Relaxed structures: I41/amd Mo2N(001) on I41/amd Mg2NF(001)

1 cell of Mo2N(001) on 1 of Mg2NF(001), with [100] along [100]; the film is strained by −2.3% and −2.3% in the plane and +5.2% along its normal. The learned potential PET-MAD placed the film on the substrate, for up to three pairs of terminations. DFT then relaxed up to 6 Å on each side of the interface, with the rest of the substrate held and the rest of the film rigid, and the same atoms of each slab alone.

The interface (8 F, 16 Mg, 12 Mo and 14 N atoms), relaxed in r2SCAN+rVV10:
50
Lattice="4.1561 0 0 0 4.1561 0 0 0 44.8" pbc="T T F"
Mg 2.074 2.078 7.197
F 4.154 2.078 7.259
N 2.074 0 7.528
Mg 4.153 4.154 7.786
Mg 2.076 4.155 9.624
N 4.155 0 10.001
F 2.077 2.076 10.057
Mg 4.154 2.077 10.39
Mg 0 0 12.132
F 2.078 0 12.501
N 0 2.078 12.501
Mg 2.078 2.078 12.869
Mg 0 2.078 14.628
F 0 0 14.997
N 2.078 2.078 14.997
Mg 2.078 0 15.366
Mg 2.078 2.078 17.125
N 2.078 0 17.494
F 0 2.078 17.494
Mg 0 0 17.863
Mg 2.078 0 19.622
N 0 0 19.99
F 2.078 2.078 19.99
Mg 0 2.078 20.359
Mg 0 0 22.136
N 0.001 2.078 22.481
F 2.078 0.001 22.566
Mg 2.079 2.079 22.835
Mg 0.001 2.079 24.689
F 0.001 0.001 24.84
N 2.079 2.079 24.918
Mg 2.079 0.001 25.189
N 0.001 2.08 27.028
Mo 2.079 2.079 27.184
Mo 0 0.002 27.397
Mo 2.079 0.001 29.014
Mo 0.001 2.08 29.16
N 2.08 2.079 29.366
N 2.08 0.001 31.144
Mo 0.002 0.002 31.35
Mo 2.078 2.079 31.449
Mo 0.002 2.081 33.202
Mo 2.082 4.155 33.279
N 0.002 0.002 33.467
N 4.155 2.078 35.325
Mo 2.078 2.081 35.464
Mo 4.152 0.003 35.597
Mo 2.085 0.007 37.334
Mo 0.001 2.077 37.349
N 2.075 2.085 37.684

The slab of I41/amd Mg2NF(001) alone (8 F, 16 Mg and 8 N atoms), relaxed in r2SCAN+rVV10:
32
Lattice="4.1561 0 0 0 4.1561 0 0 0 32" pbc="T T F"
Mg 2.074 2.078 6.951
F 4.154 2.078 7.013
N 2.074 0 7.282
Mg 4.153 4.154 7.54
Mg 2.076 4.155 9.378
N 4.155 0 9.755
F 2.077 2.076 9.811
Mg 4.154 2.077 10.143
Mg 0 0 11.886
F 2.078 0 12.254
N 0 2.078 12.254
Mg 2.078 2.078 12.623
Mg 0 2.078 14.382
F 0 0 14.751
N 2.078 2.078 14.751
Mg 2.078 0 15.12
Mg 2.078 2.078 16.879
N 2.078 0 17.248
F 0 2.078 17.248
Mg 0 0 17.616
Mg 2.078 0 19.375
N 0 0 19.744
F 2.078 2.078 19.744
Mg 0 2.078 20.113
Mg 0.001 0 21.867
F 2.079 0 22.233
N 0.001 2.078 22.257
Mg 2.079 2.078 22.623
Mg 0.001 2.078 24.454
N 2.079 2.078 24.733
F 0.001 0 24.956
Mg 2.079 0 25.044

The strained slab of I41/amd Mo2N(001) alone (12 Mo and 6 N atoms), relaxed in r2SCAN+rVV10:
18
Lattice="4.1561 0 0 0 4.1561 0 0 0 24" pbc="T T F"
N 0.007 2.09 6.62
Mo 0.004 0.011 7.011
Mo 2.085 2.083 6.956
Mo 2.084 0.009 8.687
Mo 0.002 2.091 8.829
N 2.08 2.087 9.003
N 2.081 0.01 10.846
Mo 0.003 0.01 11.014
Mo 2.08 2.088 11.14
Mo 4.156 2.09 12.881
Mo 2.08 0.009 12.958
N 0 0.012 13.146
N 4.153 2.088 15.004
Mo 2.075 2.091 15.142
Mo 4.15 0.013 15.276
Mo 2.083 0.016 17.013
Mo 4.155 2.087 17.027
N 2.073 2.095 17.363
